Relaxed crystal structures

CaNi5N4 (P4/m), relaxed in r2SCAN:
{"group": "P4/m", "cell": {"a": 5.861, "c": 3.442}, "sites": [["Ca", "1a", 0, 0, 0], ["Ni", "1c", 0.5, 0.5, 0], ["Ni", "4k", 0.3973, 0.1732, 0.5], ["N", "4j", 0.3781, 0.1935, 0]]}

CaNi5N4 (P4/mmm), relaxed in r2SCAN:
{"group": "P4/mmm", "cell": {"a": 3.638, "c": 8.859}, "sites": [["Ca", "1a", 0, 0, 0], ["Ni", "1b", 0, 0, 0.5], ["Ni", "4i", 0, 0.5, 0.3171], ["N", "2g", 0, 0, 0.2856], ["N", "2h", 0.5, 0.5, 0.0683]]}

CaNi5N4 (P-4m2), relaxed in r2SCAN:
{"group": "P-4m2", "cell": {"a": 3.493, "c": 24.719}, "sites": [["Ni", "1a", 0, 0, 0], ["Ni", "1b", 0.5, 0.5, 0], ["Ni", "2g", 0, 0.5, 0.0713], ["Ni", "2g", 0.5, 0, 0.0675], ["Ni", "2f", 0.5, 0.5, 0.1422], ["N", "2g", 0, 0.5, 0.1459], ["Ca", "2e", 0, 0, 0.216], ["Ni", "2f", 0.5, 0.5, 0.2849], ["N", "2g", 0.5, 0, 0.2839], ["N", "2g", 0, 0.5, 0.4052], ["N", "2g", 0, 0.5, 0.4494]]}

CaNi5N4 (Pmm2), relaxed in r2SCAN:
{"group": "Pmm2", "cell": {"a": 3.573, "b": 3.509, "c": 24.162}, "sites": [["N", "1a", 0, 0, 0.985], ["Ni", "1b", 0, 0.5, -0.0005], ["Ni", "1c", 0.5, 0, 0.0009], ["Ni", "1a", 0, 0, 0.0737], ["Ni", "1d", 0.5, 0.5, 0.0764], ["Ni", "1b", 0, 0.5, 0.1461], ["Ni", "1c", 0.5, 0, 0.1436], ["Ni", "1a", 0, 0, 0.2185], ["Ni", "1d", 0.5, 0.5, 0.2196], ["N", "1b", 0, 0.5, 0.2386], ["Ca", "1b", 0, 0.5, 0.3364], ["Ni", "1c", 0.5, 0, 0.4014], ["N", "1a", 0, 0, 0.4045], ["Ca", "1b", 0, 0.5, 0.4789], ["Ni", "1c", 0.5, 0, 0.5465], ["N", "1d", 0.5, 0.5, 0.5456], ["N", "1a", 0, 0, 0.668], ["N", "1a", 0, 0, 0.7132], ["N", "1d", 0.5, 0.5, 0.8152], ["N", "1d", 0.5, 0.5, 0.8604]]}

CaNi5N4 (P-1), relaxed in r2SCAN:
{"group": "P-1", "cell": {"a": 6.435, "b": 6.705, "c": 11.745, "alpha": 85.34, "beta": 82.68, "gamma": 78.4}, "sites": [["Ca", "2i", 0.1759, 0.3408, 0.3086], ["Ca", "2i", 0.3219, 0.8257, 0.3032], ["Ni", "2i", 0.0138, 0.7544, 0.9271], ["Ni", "2i", 0.0927, 0.8721, 0.1104], ["Ni", "2i", 0.1418, 0.3841, 0.8729], ["Ni", "2i", 0.1987, 0.9336, 0.7213], ["Ni", "2i", 0.2338, 0.5056, 0.059], ["Ni", "2i", 0.2764, 0.0038, 0.9258], ["Ni", "2i", 0.3005, 0.5235, 0.6864], ["Ni", "2i", 0.3455, 0.111, 0.1123], ["Ni", "2i", 0.4068, 0.6482, 0.8669], ["Ni", "2i", 0.4941, 0.7308, 0.062], ["N", "2i", 0.0853, 0.0887, 0.1975], ["N", "2i", 0.1035, 0.6268, 0.1867], ["N", "2i", 0.2064, 0.024, 0.5781], ["N", "2i", 0.228, 0.5736, 0.4541], ["N", "2i", 0.2377, 0.0523, 0.4803], ["N", "2i", 0.2464, 0.56, 0.5515], ["N", "2i", 0.4148, 0.4003, 0.8089], ["N", "2i", 0.4425, 0.8958, 0.7986]]}
